Relaxed structures: P-1 In4Sn3O12(001) on R-3c RhF3(0001)

2 cells of In4Sn3O12(001) on 4 of RhF3(0001), with [110] along [1-100]; the film is strained by +4.2% and +1.8% in the plane and −2.8% along its normal. The learned potential PET-MAD placed the film on the substrate, for up to three pairs of terminations. DFT then relaxed up to 6 Å on each side of the interface, with the rest of the substrate held and the rest of the film rigid, and the same atoms of each slab alone.

The interface (120 F, 32 In, 96 O, 40 Rh and 24 Sn atoms), relaxed in r2SCAN+rVV10:
312
Lattice="-7.2556 -4.189 0 4.8371 -8.3781 0 0 0 60.48" pbc="T T F"
F -3.617 -8.322 7.597
F -0.829 -7.703 7.638
F -6.036 -4.133 7.597
F -3.247 -3.514 7.638
Rh -1.99 -9.345 7.798
Rh -4.409 -5.156 7.798
F -3.123 -10.989 7.977
F -0.224 -10.158 8.021
F -5.542 -6.8 7.977
F -2.643 -5.969 8.021
F 1.483 -5.414 7.998
F -0.935 -1.225 7.998
F 1.701 -8.494 8.107
F -0.717 -4.305 8.107
Rh 4.748 -8.334 9.044
Rh 2.33 -4.145 9.044
Rh 0.163 -8.556 9.112
Rh -2.255 -4.367 9.112
F -1.563 -11.143 10.218
F -3.982 -6.954 10.218
F 0.787 -7.011 10.206
F 3.16 -5.578 10.183
F -1.631 -2.822 10.206
F 0.742 -1.389 10.183
F -1.564 -8.414 10.304
F 3.255 -8.393 10.327
F -3.982 -4.225 10.304
F 0.836 -4.204 10.327
F 0.975 -9.773 10.406
F -1.443 -5.584 10.406
Rh -2.394 -6.994 11.401
Rh 2.402 -6.973 11.371
Rh -4.813 -2.805 11.401
Rh -0.016 -2.784 11.371
F -0.791 -9.749 12.522
F -3.254 -8.378 12.522
F 1.583 -8.378 12.522
F -0.791 -7.007 12.522
F 4.046 -7.007 12.522
F -3.21 -5.56 12.522
F 1.627 -5.56 12.522
F -5.673 -4.189 12.522
F -0.836 -4.189 12.522
F -3.21 -2.818 12.522
F 1.627 -2.818 12.522
F -0.791 -1.371 12.522
Rh -2.418 -9.774 13.65
Rh -4.837 -5.585 13.65
Rh 0 -5.585 13.65
Rh -2.418 -1.396 13.65
F -1.583 -11.171 14.779
F 0.791 -9.8 14.779
F -1.627 -8.352 14.779
F 3.21 -8.352 14.779
F -4.001 -6.982 14.779
F 0.836 -6.982 14.779
F -1.627 -5.611 14.779
F 3.21 -5.611 14.779
F -4.046 -4.163 14.779
F 0.791 -4.163 14.779
F -1.583 -2.793 14.779
F 0.791 -1.422 14.779
Rh 0 -8.378 15.907
Rh -2.419 -4.189 15.907
Rh 2.419 -4.189 15.907
Rh 0 0 15.907
F -3.21 -11.145 17.036
F -0.836 -9.774 17.036
F -3.21 -8.404 17.036
F 1.627 -8.404 17.036
F -5.628 -6.956 17.036
F -0.791 -6.956 17.036
F -3.254 -5.585 17.036
F 1.583 -5.585 17.036
F -5.628 -4.215 17.036
F -0.791 -4.215 17.036
F -3.21 -2.767 17.036
F -0.836 -1.396 17.036
Rh -2.418 -6.982 18.164
Rh 2.418 -6.982 18.164
Rh -4.837 -2.793 18.164
Rh 0 -2.793 18.164
F -1.627 -11.196 19.293
F 0.791 -9.749 19.293
F -1.583 -8.378 19.293
F 3.254 -8.378 19.293
F -4.046 -7.007 19.293
F 0.791 -7.007 19.293
F -1.627 -5.56 19.293
F 3.21 -5.56 19.293
F -4.001 -4.189 19.293
F 0.836 -4.189 19.293
F -1.627 -2.818 19.293
F 0.791 -1.371 19.293
Rh -2.418 -9.774 20.421
Rh -4.837 -5.585 20.421
Rh 0 -5.585 20.421
Rh -2.418 -1.396 20.421
F -0.791 -9.8 21.55
F -3.21 -8.352 21.55
F 1.627 -8.352 21.55
F -0.836 -6.982 21.55
F 4.001 -6.982 21.55
F -3.21 -5.611 21.55
F 1.627 -5.611 21.55
F -5.628 -4.163 21.55
F -0.791 -4.163 21.55
F -3.254 -2.793 21.55
F 1.583 -2.793 21.55
F -0.791 -1.422 21.55
Rh 0 -8.378 22.678
Rh -2.419 -4.189 22.678
Rh 2.418 -4.189 22.678
Rh 0 0 22.678
F -1.667 -11.149 23.817
F -3.981 -9.771 23.819
F 0.804 -9.791 23.796
F -1.645 -8.35 23.775
F -4.09 -6.964 23.846
F 0.906 -6.995 23.767
F -6.437 -5.592 23.806
F -1.57 -5.583 23.77
F -4.047 -4.206 23.808
F 0.753 -4.126 23.781
F -1.613 -2.747 23.778
F 3.286 -8.461 23.887
Rh -0.044 -11.177 24.917
Rh -2.429 -6.927 24.925
Rh 2.498 -6.995 24.955
Rh -0.038 -2.75 24.992
F 1.726 -5.433 25.836
F -1.017 -9.713 25.887
F -0.72 -6.897 25.917
F -5.784 -4.261 25.94
F -3.12 -2.803 25.894
F 1.712 -8.573 25.98
F -3.274 -5.55 26.046
F -3.268 -8.165 26.214
F -0.876 -4.091 26.155
F 1.515 -2.86 26.207
F -3.299 -11.036 26.307
F -0.768 -1.456 26.348
Rh 0.176 -5.51 27.015
Rh -4.95 -5.521 27.195
Rh -2.39 -9.545 27.314
Rh -2.543 -1.544 27.29
F 1.25 -6.949 27.767
F 0.452 -9.974 27.906
F -4.144 -3.967 27.968
F -1.705 -11.095 28.268
F -1.465 -8.041 28.285
F -1.247 -5.552 28.329
F 1.087 -4.344 28.319
F -6.346 -5.246 28.504
F -3.866 -6.414 28.792
Rh 0.381 -8.276 28.948
F -3.517 -9.199 28.976
F 2.421 -8.739 28.992
F -2.043 -2.847 29.047
Rh -2.858 -4.726 29.258
In -0.884 -11.447 30.131
O 0.66 -6.882 30.259
O -0.689 -9.333 30.367
In 0.851 -4.832 30.372
O -4.29 -4.448 30.528
O 0.444 -2.805 30.625
O -2.869 -10.988 30.84
O -1.56 -4.721 30.771
Sn -2.695 -8.948 31
Sn -1.433 -2.547 31.219
O -4.54 -8.246 31.371
O 1.599 -10.168 31.53
In -5.375 -5.884 31.761
In 0.639 -8.152 31.874
O -1.637 -7.529 32.115
O -0.464 -1.139 32.326
O 0.434 -5.424 32.448
O -5.689 -3.524 32.392
Sn -1.592 -5.529 32.679
Sn -2.868 -11.724 32.756
O -2.96 -9.677 33.119
O 2.346 -7.576 33.107
O -3.62 -5.563 33.072
O -1.728 -3.47 33.114
In -3.906 -2.775 33.337
In 2.18 -4.764 33.442
O 0.161 -9.083 33.721
O 1.432 -2.696 33.671
In -1.742 -8.437 34.439
In -0.51 -2.123 34.432
O 4.539 -8.284 34.643
O -1.453 -6.26 34.576
Sn 1.723 -8.109 34.998
Sn -4.322 -5.992 34.97
O -4.557 -3.852 35.043
O -3.801 -7.983 35.106
O 1.497 -5.936 35.083
O -2.577 -1.717 35.085
O -2.021 -10.002 36.019
O -0.811 -3.719 36.019
O -0.056 -7.863 36.067
O -6.102 -5.768 36.067
Sn -1.49 -11.992 36.164
Sn -0.28 -5.709 36.164
O 2.887 -7.569 36.589
O -3.16 -5.474 36.589
In -4.081 -9.562 36.715
In -2.872 -3.278 36.715
O 0.036 -11.073 37.421
O 1.245 -4.79 37.421
In -0.803 -8.987 37.693
In 0.407 -2.703 37.693
O -2.909 -8.319 38.018
O -1.699 -2.035 38.018
O -0.971 -6.209 38.057
O -7.018 -4.114 38.057
Sn 3.014 -8.389 38.473
Sn -3.032 -6.294 38.473
O 0.954 -8.345 38.82
O -5.092 -6.25 38.82
O 3 -6.361 39.042
O -3.046 -4.267 39.042
In 0.823 -5.731 39.288
In -5.223 -3.636 39.288
O -1.29 -9.95 39.566
O -0.08 -3.667 39.566
Sn -3.101 -9.302 40.309
O 3.119 -9.255 40.337
O -2.927 -7.161 40.337
Sn -1.892 -3.019 40.309
In 0.385 -8.919 40.829
In -5.661 -6.824 40.829
O 0.197 -6.698 41.006
O 2.155 -4.704 40.984
O -5.85 -4.603 41.006
O -3.891 -2.609 40.984
O -1.58 -8.781 41.865
O 3.716 -6.585 41.889
O -2.33 -4.49 41.889
O -0.371 -2.497 41.865
In 4.276 -8.655 42.042
In -1.77 -6.561 42.042
O 1.538 -8.317 42.537
O -4.508 -6.222 42.537
Sn 1.718 -6.175 42.564
Sn -4.329 -4.081 42.564
O -1.305 -11.815 43.302
O -0.096 -5.531 43.302
In -2.206 -9.75 43.582
In -0.996 -3.466 43.582
O -4.382 -9.117 43.832
O -3.172 -2.833 43.832
O -2.338 -7.137 44.05
O -1.129 -0.853 44.05
Sn 1.649 -9.184 44.4
Sn -4.397 -7.089 44.4
O -0.412 -9.273 44.815
O 1.525 -7.158 44.848
O -4.521 -5.064 44.848
O 0.797 -2.989 44.815
In -0.583 -6.494 45.176
In -6.629 -4.4 45.176
O -2.63 -10.691 45.45
O -1.421 -4.407 45.45
In 2.697 -5.915 46.154
In -3.349 -3.821 46.154
O 1.775 -10.006 46.284
O -4.271 -7.911 46.284
Sn -1.107 -9.773 46.708
Sn 0.102 -3.489 46.708
O -1.335 -7.62 46.798
O -0.126 -1.337 46.798
O 0.633 -5.478 46.852
O -5.413 -3.384 46.852
O -2.902 -9.565 47.813
O 2.389 -7.515 47.766
O -3.657 -5.421 47.766
O -1.693 -3.281 47.813
Sn -3.129 -7.418 47.93
Sn -1.92 -1.134 47.93
O 0.105 -9.262 48.264
O 1.314 -2.979 48.264
In 0.294 -7.077 48.411
In -5.752 -4.982 48.411
O 4.425 -8.604 49.241
O -1.622 -6.509 49.241
In 3.67 -6.56 49.42
In -2.377 -4.465 49.42
O 1.567 -5.795 49.678
O -4.479 -3.7 49.678
O -3.783 -7.863 49.842
O -2.574 -1.58 49.842
Sn 0.241 -10.002 50.169
Sn 1.45 -3.718 50.169
O -1.808 -10.058 50.33
O -0.599 -3.774 50.33
O 0.193 -8.006 50.65
O -5.854 -5.912 50.65
In -2.054 -7.424 51.246
In -0.845 -1.141 51.246
O 3.102 -7.264 51.52
O -2.944 -5.17 51.52
Sn 1.228 -6.526 51.623
Sn -4.819 -4.432 51.623
O 0.19 -10.815 52.056
O 1.4 -4.532 52.056
In -2.112 -10.53 52.389
In -0.903 -4.247 52.389
O -0.589 -6.285 52.487
O -6.635 -4.191 52.487
O -2.507 -8.64 52.815
O -1.298 -2.357 52.815

The strained slab of P-1 In4Sn3O12(001) alone (32 In, 96 O and 24 Sn atoms), relaxed in r2SCAN+rVV10:
152
Lattice="-7.2556 -4.189 0 4.8371 -8.3781 0 0 0 35.84" pbc="T T F"
O 1.074 -6.81 6.564
O -4.972 -4.715 6.564
O -0.856 -9.168 6.886
O 0.354 -2.884 6.886
In -0.55 -11.208 6.975
In 0.66 -4.924 6.975
O -2.844 -10.919 7.313
O -1.635 -4.635 7.313
O 1.512 -10.277 7.831
Sn -2.668 -8.929 7.75
O -4.534 -8.183 7.831
Sn -1.459 -2.645 7.75
In 0.619 -8.04 8.113
In -5.427 -5.946 8.114
O -1.646 -7.438 8.715
O -0.437 -1.154 8.715
O -0.844 -11.654 9.04
O 0.365 -5.37 9.04
Sn -2.891 -11.728 9.193
Sn -1.682 -5.445 9.193
O 2.347 -7.577 9.523
O -3.7 -5.483 9.523
O -3.007 -9.652 9.687
O -1.798 -3.369 9.687
In 2.144 -4.701 9.946
In -3.903 -2.606 9.946
O 0.185 -8.936 10.112
O 1.394 -2.653 10.112
In -1.726 -8.359 10.941
In -0.517 -2.076 10.941
O 4.51 -8.269 11.099
O -1.536 -6.174 11.099
Sn 1.699 -8.026 11.428
Sn -4.347 -5.931 11.428
O -3.837 -7.923 11.584
O 1.473 -5.897 11.565
O -4.574 -3.802 11.565
O -2.628 -1.64 11.584
O -2.057 -9.957 12.498
O -0.092 -7.818 12.546
O -6.138 -5.723 12.546
O -0.847 -3.674 12.498
Sn -1.526 -11.948 12.642
Sn -0.316 -5.664 12.642
O 2.851 -7.524 13.067
O -3.196 -5.429 13.067
In -4.117 -9.517 13.193
In -2.908 -3.234 13.193
O 0 -11.028 13.9
O 1.209 -4.745 13.9
In -0.839 -8.942 14.172
In 0.371 -2.659 14.172
O -2.216 -12.448 14.536
O -2.945 -8.274 14.496
O -1.007 -6.164 14.536
O -1.735 -1.991 14.496
Sn 2.978 -8.344 14.952
Sn -3.068 -6.25 14.952
O 0.918 -8.3 15.299
O -5.128 -6.206 15.299
O 2.964 -6.317 15.521
O -3.082 -4.222 15.521
In 0.787 -5.686 15.766
In -5.26 -3.592 15.766
O -1.326 -9.906 16.045
O -0.116 -3.622 16.045
Sn -3.137 -9.258 16.788
O 3.083 -9.211 16.816
O -2.963 -7.116 16.816
Sn -1.928 -2.974 16.788
In 0.349 -8.874 17.308
In -5.697 -6.78 17.308
O 0.161 -6.653 17.484
O 2.119 -4.659 17.463
O -5.886 -4.559 17.484
O -3.927 -2.565 17.463
O -1.616 -8.736 18.344
O -0.407 -2.453 18.344
O 3.68 -6.54 18.367
O -2.366 -4.446 18.367
In 4.24 -8.611 18.521
In -1.806 -6.516 18.521
O 1.502 -8.272 19.016
O -4.544 -6.178 19.016
Sn 1.682 -6.131 19.042
Sn -4.365 -4.036 19.042
O -1.341 -11.77 19.781
O -0.132 -5.487 19.781
In -2.242 -9.705 20.061
In -1.032 -3.422 20.061
O -4.418 -9.072 20.31
O -3.208 -2.788 20.31
O -2.374 -7.092 20.529
O -1.165 -0.809 20.529
Sn 1.613 -9.139 20.878
Sn -4.433 -7.045 20.878
O -0.448 -9.228 21.294
O 1.489 -7.113 21.327
O -4.557 -5.019 21.327
O 0.761 -2.945 21.294
In -0.619 -6.45 21.655
In -6.665 -4.355 21.655
O -2.666 -10.646 21.928
O -1.457 -4.362 21.928
In 2.661 -5.871 22.632
In -3.386 -3.776 22.632
O 1.739 -9.961 22.762
O -4.307 -7.867 22.762
Sn -1.143 -9.728 23.187
Sn 0.066 -3.444 23.187
O -1.371 -7.575 23.277
O 0.597 -5.434 23.331
O -5.449 -3.339 23.331
O -0.162 -1.292 23.277
O 2.353 -7.471 24.244
O -3.693 -5.376 24.244
O -2.938 -9.52 24.292
O -1.729 -3.236 24.292
Sn 2.881 -9.468 24.408
Sn -3.165 -7.373 24.408
O 0.069 -9.217 24.742
O 1.278 -2.934 24.742
In 0.258 -7.032 24.89
In -5.788 -4.938 24.89
O 4.389 -8.559 25.72
O -1.658 -6.465 25.72
In 3.634 -6.515 25.899
In -2.413 -4.421 25.899
O 1.531 -5.75 26.156
O -4.515 -3.656 26.156
O -3.819 -7.819 26.321
O -2.61 -1.535 26.321
Sn 0.205 -9.957 26.648
Sn 1.414 -3.674 26.648
O -1.844 -10.013 26.809
O -0.635 -3.73 26.809
O 0.157 -7.962 27.129
O -5.89 -5.867 27.129
In -2.09 -7.38 27.725
In -0.88 -1.096 27.725
O 3.066 -7.219 27.998
O -2.98 -5.125 27.998
Sn 1.192 -6.482 28.101
Sn -4.855 -4.387 28.101
O 0.154 -10.771 28.535
O 1.364 -4.487 28.535
In -2.148 -10.486 28.868
In -0.939 -4.202 28.868
O -0.625 -6.241 28.965
O -6.671 -4.146 28.965
O -2.543 -8.596 29.294
O -1.334 -2.312 29.294

The interface (120 F, 32 In, 96 O, 40 Rh and 24 Sn atoms), relaxed in r2SCAN+rVV10:
312
Lattice="-7.2556 -4.189 0 4.8371 -8.3781 0 0 0 60.48" pbc="T T F"
F -3.617 -8.322 7.605
F -0.829 -7.703 7.646
F -6.036 -4.133 7.605
F -3.247 -3.514 7.646
Rh -1.99 -9.345 7.806
Rh -4.409 -5.156 7.806
F -3.123 -10.989 7.984
F -0.224 -10.158 8.028
F -5.542 -6.8 7.984
F -2.643 -5.969 8.028
F 1.483 -5.414 8.006
F -0.935 -1.225 8.006
F 1.701 -8.494 8.115
F -0.717 -4.305 8.115
Rh 0.163 -8.556 9.12
Rh 4.748 -8.334 9.052
Rh -2.255 -4.367 9.12
Rh 2.33 -4.145 9.052
F -1.563 -11.143 10.226
F -3.982 -6.954 10.226
F 0.787 -7.011 10.214
F 3.16 -5.578 10.191
F -1.631 -2.822 10.214
F 0.742 -1.389 10.191
F -1.564 -8.414 10.312
F 3.255 -8.393 10.335
F -3.982 -4.225 10.312
F 0.836 -4.204 10.335
F 0.975 -9.773 10.414
F -1.443 -5.584 10.414
Rh -2.394 -6.994 11.408
Rh 2.402 -6.973 11.379
Rh -4.813 -2.805 11.408
Rh -0.016 -2.784 11.379
F -0.791 -9.749 12.53
F -3.254 -8.378 12.53
F 1.583 -8.378 12.53
F -0.791 -7.007 12.53
F 4.046 -7.007 12.53
F -3.21 -5.56 12.53
F 1.627 -5.56 12.53
F -5.673 -4.189 12.53
F -0.836 -4.189 12.53
F -3.21 -2.818 12.53
F 1.627 -2.818 12.53
F -0.791 -1.371 12.53
Rh -2.418 -9.774 13.658
Rh -4.837 -5.585 13.658
Rh 0 -5.585 13.658
Rh -2.418 -1.396 13.658
F -1.583 -11.171 14.787
F 0.791 -9.8 14.787
F -1.627 -8.352 14.787
F 3.21 -8.352 14.787
F -4.001 -6.982 14.787
F 0.836 -6.982 14.787
F -1.627 -5.611 14.787
F 3.21 -5.611 14.787
F -4.046 -4.163 14.787
F 0.791 -4.163 14.787
F -1.583 -2.793 14.787
F 0.791 -1.422 14.787
Rh 0 -8.378 15.915
Rh -2.419 -4.189 15.915
Rh 2.419 -4.189 15.915
Rh 0 0 15.915
F -3.21 -11.145 17.044
F -0.836 -9.774 17.044
F -3.21 -8.404 17.044
F 1.627 -8.404 17.044
F -5.628 -6.956 17.044
F -0.791 -6.956 17.044
F -3.254 -5.585 17.044
F 1.583 -5.585 17.044
F -5.628 -4.215 17.044
F -0.791 -4.215 17.044
F -3.21 -2.767 17.044
F -0.836 -1.396 17.044
Rh -2.418 -6.982 18.172
Rh 2.418 -6.982 18.172
Rh -4.837 -2.793 18.172
Rh 0 -2.793 18.172
F -1.627 -11.196 19.301
F 0.791 -9.749 19.301
F -1.583 -8.378 19.301
F 3.254 -8.378 19.301
F -4.046 -7.007 19.301
F 0.791 -7.007 19.301
F -1.627 -5.56 19.301
F 3.21 -5.56 19.301
F -4.001 -4.189 19.301
F 0.836 -4.189 19.301
F -1.627 -2.818 19.301
F 0.791 -1.371 19.301
Rh -2.418 -9.774 20.429
Rh -4.837 -5.585 20.429
Rh 0 -5.585 20.429
Rh -2.418 -1.396 20.429
F -0.791 -9.8 21.558
F -3.21 -8.352 21.558
F 1.627 -8.352 21.558
F -0.836 -6.982 21.558
F 4.001 -6.982 21.558
F -3.21 -5.611 21.558
F 1.627 -5.611 21.558
F -5.628 -4.163 21.558
F -0.791 -4.163 21.558
F -3.254 -2.793 21.558
F 1.583 -2.793 21.558
F -0.791 -1.422 21.558
Rh 0 -8.378 22.686
Rh -2.419 -4.189 22.686
Rh 2.418 -4.189 22.686
Rh 0 0 22.686
F -1.656 -11.15 23.822
F -3.976 -9.763 23.837
F 0.814 -9.786 23.805
F -1.633 -8.379 23.79
F 0.917 -6.99 23.777
F -1.581 -5.582 23.792
F -4.051 -4.223 23.8
F 0.746 -4.156 23.781
F -1.635 -2.733 23.769
F 0.807 -1.436 23.788
F 3.285 -8.435 23.897
F -4.077 -6.982 23.866
Rh -2.411 -6.955 24.933
Rh -4.865 -2.809 24.913
Rh 2.499 -6.981 24.983
Rh -0.066 -2.775 24.972
F -0.686 -6.874 25.903
F 1.693 -5.43 25.879
F -5.795 -4.301 25.874
F -3.121 -2.769 25.911
F -0.926 -9.751 25.953
F 1.692 -8.54 25.983
F -3.256 -5.59 26.059
F -3.231 -8.28 26.162
F -0.924 -4.09 26.158
F 1.476 -2.941 26.191
F -0.827 -1.442 26.256
F 3.974 -6.884 26.364
Rh 0.129 -5.487 27.049
Rh -5.004 -5.58 27.123
Rh -2.341 -9.583 27.344
Rh -2.55 -1.505 27.296
F 1.28 -6.899 27.748
F -4.221 -3.983 27.825
F 0.494 -9.907 28.032
F -1.471 -7.992 28.228
F -1.364 -5.496 28.335
F -6.502 -5.423 28.275
F 0.936 -4.322 28.474
F -1.572 -10.991 28.56
F -3.643 -9.199 28.787
F -3.94 -6.403 28.853
F -2.119 -2.828 28.888
Rh 0.378 -8.151 28.956
F 2.396 -8.701 29.097
Rh -3.014 -4.66 29.203
O 0.598 -6.667 30.212
O -4.626 -4.372 30.334
O -0.767 -9.02 30.366
Sn -0.73 -11.026 30.518
Sn 0.521 -4.688 30.481
O 0.257 -2.72 30.602
O -1.715 -4.671 30.732
In -2.944 -8.705 30.796
O -2.771 -10.827 30.874
In -1.712 -2.319 31.084
O 2.348 -4.158 31.352
O 1.153 -10.265 31.457
In -5.689 -5.721 31.779
In 0.281 -7.793 31.954
O -1.912 -7.368 32.147
O -0.653 -1.002 32.344
O 0.148 -5.372 32.458
O -5.84 -3.404 32.476
Sn 4.164 -7.371 32.744
Sn -1.918 -5.365 32.678
O 2.112 -7.378 32.968
O -3.926 -5.397 32.952
O -1.9 -3.315 33.191
O -3.132 -9.56 33.295
In 1.996 -4.687 33.432
In -4.041 -2.602 33.442
O 1.109 -2.663 33.648
O -0.16 -8.968 33.679
Sn -0.684 -1.988 34.428
Sn -1.942 -8.307 34.481
O -1.766 -6.205 34.528
O 4.241 -8.228 34.602
In 1.609 -7.897 35.01
In -4.466 -5.812 34.996
O -2.704 -1.606 35.099
O -3.932 -7.873 35.166
O 1.427 -5.69 35.162
O -4.605 -3.601 35.161
O -2.305 -9.752 36.035
O -0.346 -7.759 36.011
O -6.392 -5.664 36.011
O -1.096 -3.468 36.035
In -1.745 -11.822 36.188
In -0.536 -5.538 36.188
O 2.773 -7.294 36.683
O -3.274 -5.2 36.683
Sn 2.952 -5.153 36.709
Sn -3.094 -3.058 36.709
O -0.071 -10.792 37.448
O 1.139 -4.509 37.448
In -0.971 -8.727 37.728
In 0.238 -2.444 37.728
O -3.147 -8.094 37.977
O -1.938 -1.811 37.977
O -2.313 -12.398 38.196
O -1.104 -6.114 38.196
Sn 2.883 -8.162 38.545
Sn -3.163 -6.067 38.545
O 0.822 -8.25 38.961
O -5.224 -6.156 38.961
O 2.76 -6.136 38.994
O -3.287 -4.041 38.994
In 0.651 -5.472 39.322
In -5.395 -3.377 39.322
O -1.396 -9.668 39.595
O -0.187 -3.385 39.595
In -3.324 -9.082 40.3
In -2.115 -2.798 40.3
O 3.01 -8.983 40.429
O -3.036 -6.889 40.429
Sn 0.128 -8.75 40.854
O -0.101 -6.598 40.944
O -6.147 -4.503 40.944
Sn 1.337 -2.467 40.854
O 0.659 -10.739 40.998
O 1.868 -4.456 40.998
O 3.623 -6.493 41.911
O -2.423 -4.398 41.911
O -1.668 -8.542 41.959
O -0.458 -2.259 41.959
Sn 4.154 -8.483 42.056
Sn -1.892 -6.388 42.056
O 1.275 -8.248 42.481
O -4.771 -6.154 42.481
In 1.563 -6.053 42.607
In -4.484 -3.958 42.607
O -1.576 -11.753 43.313
O -0.366 -5.469 43.313
In -2.414 -9.666 43.585
In -1.205 -3.383 43.585
O 3.463 -8.983 43.949
O -2.583 -6.888 43.949
O 2.735 -4.81 43.91
O -3.311 -2.715 43.91
Sn 1.403 -9.068 44.365
Sn -4.644 -6.974 44.365
O -0.657 -9.024 44.712
O 0.552 -2.741 44.712
O 1.389 -7.041 44.934
O -4.658 -4.946 44.934
In -0.789 -6.41 45.179
In -6.835 -4.316 45.179
O -2.901 -10.63 45.458
O -1.692 -4.346 45.458
O 1.507 -9.935 46.229
O -4.539 -7.84 46.229
Sn 2.543 -5.793 46.201
Sn -3.504 -3.698 46.201
In -1.226 -9.598 46.721
In -0.017 -3.315 46.721
O -1.415 -7.378 46.898
O 0.543 -5.384 46.876
O -5.503 -3.289 46.876
O -0.206 -1.094 46.898
O -3.192 -9.461 47.757
O 2.104 -7.265 47.781
O -3.942 -5.17 47.781
O -1.983 -3.177 47.757
In 2.666 -9.352 47.961
In -3.38 -7.258 47.961
O 0.041 -8.98 48.34
O 1.25 -2.697 48.34
Sn 0.094 -6.857 48.448
Sn -5.952 -4.762 48.448
O 4.342 -8.331 49.271
O -1.704 -6.236 49.271
In 3.455 -6.343 49.416
In -2.592 -4.248 49.416
O 1.351 -5.57 49.663
O -4.696 -3.475 49.663
O 2.151 -9.778 50.021
O -3.896 -7.684 50.021
Sn 0.124 -9.778 50.214
Sn 1.333 -3.495 50.214
O -1.966 -9.856 50.301
O -0.756 -3.572 50.301
O -0.012 -7.774 50.656
O -6.058 -5.679 50.656
In -2.161 -7.216 51.272
In -0.952 -0.933 51.272
O 3.077 -6.97 51.527
O -2.97 -4.875 51.527
In 1.102 -6.336 51.75
In -4.945 -4.242 51.75
O -0.119 -10.502 52.121
O 1.09 -4.218 52.121
Sn -2.259 -10.367 52.248
Sn -1.05 -4.084 52.248
O -2.035 -12.324 52.592
O -0.826 -6.04 52.592
O -2.613 -8.56 52.817
O -1.404 -2.276 52.817

The strained slab of P-1 In4Sn3O12(001) alone (32 In, 96 O and 24 Sn atoms), relaxed in r2SCAN+rVV10:
152
Lattice="-7.2556 -4.189 0 4.8371 -8.3781 0 0 0 35.84" pbc="T T F"
O 0.802 -6.624 6.578
O -5.245 -4.529 6.578
O -0.972 -9.149 6.8
O 0.238 -2.865 6.8
Sn -0.754 -11.102 7.146
Sn 0.456 -4.819 7.146
O -2.887 -10.972 7.268
O -1.678 -4.689 7.268
In -2.907 -8.857 7.639
In -1.698 -2.574 7.639
O 1.167 -10.324 7.859
O -4.88 -8.23 7.859
In 0.354 -7.975 8.121
In -5.692 -5.88 8.121
O -1.802 -7.411 8.728
O -0.593 -1.127 8.728
O -1.047 -11.616 9.091
O 0.163 -5.333 9.091
Sn 4.117 -7.502 9.167
Sn -1.93 -5.407 9.167
O 2.095 -7.506 9.356
O -3.951 -5.412 9.356
O -3.148 -9.617 9.721
O -1.938 -3.333 9.721
In 2.001 -4.655 9.971
In -4.045 -2.56 9.971
O -0.105 -8.955 10.099
O 1.104 -2.672 10.099
Sn -1.889 -8.32 10.925
Sn -0.68 -2.037 10.925
O 4.206 -8.3 11.042
O -1.84 -6.205 11.042
In 1.595 -7.923 11.424
In -4.451 -5.829 11.424
O -3.929 -7.914 11.599
O 1.438 -5.742 11.638
O -4.609 -3.647 11.638
O -2.719 -1.63 11.599
O -2.316 -9.791 12.492
O -0.356 -7.798 12.468
O -1.106 -3.508 12.492
O 0.853 -1.515 12.468
In -1.756 -11.862 12.645
In -0.546 -5.578 12.645
O 2.762 -7.334 13.14
O -3.284 -5.24 13.14
Sn 2.942 -5.193 13.166
Sn -3.105 -3.098 13.166
O -0.081 -10.832 13.905
O 1.128 -4.549 13.905
In -0.982 -8.767 14.185
In 0.228 -2.484 14.185
O -3.158 -8.134 14.434
O -1.948 -1.851 14.434
O -2.323 -12.438 14.653
O -1.114 -6.154 14.653
Sn 2.873 -8.201 15.003
Sn -3.173 -6.107 15.003
O 0.812 -8.29 15.418
O -5.235 -6.196 15.418
O 2.749 -6.176 15.451
O -3.297 -4.081 15.451
In 0.641 -5.512 15.779
In -5.405 -3.417 15.779
O -1.406 -9.708 16.052
O -0.197 -3.425 16.052
In -3.335 -9.122 16.757
In -2.126 -2.838 16.757
O 2.999 -9.023 16.887
O -3.047 -6.929 16.887
Sn 0.117 -8.79 17.311
Sn 1.326 -2.506 17.311
O -0.111 -6.638 17.401
O -6.158 -4.543 17.401
O 0.648 -10.779 17.455
O 1.857 -4.496 17.455
O -1.678 -8.582 18.416
O 3.613 -6.532 18.368
O -2.433 -4.438 18.368
O -0.469 -2.299 18.416
Sn 4.144 -8.523 18.513
Sn -1.903 -6.428 18.513
O 1.265 -8.288 18.938
O -4.782 -6.194 18.938
In 1.552 -6.092 19.064
In -4.494 -3.998 19.064
O -1.586 -11.793 19.77
O -0.377 -5.509 19.77
In -2.425 -9.706 20.042
In -1.216 -3.423 20.042
O 3.453 -9.023 20.406
O -2.594 -6.928 20.406
O 2.725 -4.849 20.367
O -3.322 -2.755 20.367
Sn 1.392 -9.108 20.822
Sn -4.654 -7.014 20.822
O -0.668 -9.064 21.169
O 0.541 -2.781 21.169
O 1.378 -7.081 21.391
O -4.668 -4.986 21.391
In -0.799 -6.45 21.637
In -6.846 -4.356 21.637
O -2.912 -10.67 21.915
O -1.703 -4.386 21.915
O 1.497 -9.975 22.686
O -4.55 -7.88 22.686
Sn 2.532 -5.833 22.658
Sn -3.514 -3.738 22.658
In -1.237 -9.638 23.178
In -0.028 -3.355 23.178
O 0.533 -5.423 23.333
O -5.514 -3.329 23.333
O -1.426 -7.417 23.355
O -0.216 -1.134 23.355
O -3.202 -9.501 24.214
O 2.094 -7.304 24.238
O -3.952 -5.21 24.238
O -1.993 -3.217 24.214
In 2.656 -9.392 24.418
In -3.391 -7.298 24.418
O 0.03 -9.02 24.797
O 1.24 -2.737 24.797
Sn 0.084 -6.897 24.905
Sn -5.963 -4.802 24.905
O 4.332 -8.37 25.728
O -1.715 -6.276 25.728
In 3.444 -6.383 25.873
In -2.602 -4.288 25.873
O 1.34 -5.609 26.12
O -4.706 -3.515 26.12
O 2.14 -9.818 26.478
O -3.906 -7.723 26.478
Sn 0.113 -9.818 26.671
Sn 1.323 -3.535 26.671
O -1.976 -9.896 26.758
O -0.767 -3.612 26.758
O -0.022 -7.814 27.113
O -6.069 -5.719 27.113
In -2.172 -7.256 27.729
In -0.963 -0.973 27.729
O 3.066 -7.01 27.984
O -2.98 -4.915 27.984
In 1.091 -6.376 28.207
In -4.955 -4.281 28.207
O -0.13 -10.541 28.578
O 1.079 -4.258 28.578
Sn -2.27 -10.407 28.705
Sn -1.06 -4.124 28.705
O -0.836 -6.08 29.049
O -6.882 -3.986 29.049
O -2.623 -8.6 29.273
O -1.414 -2.316 29.273
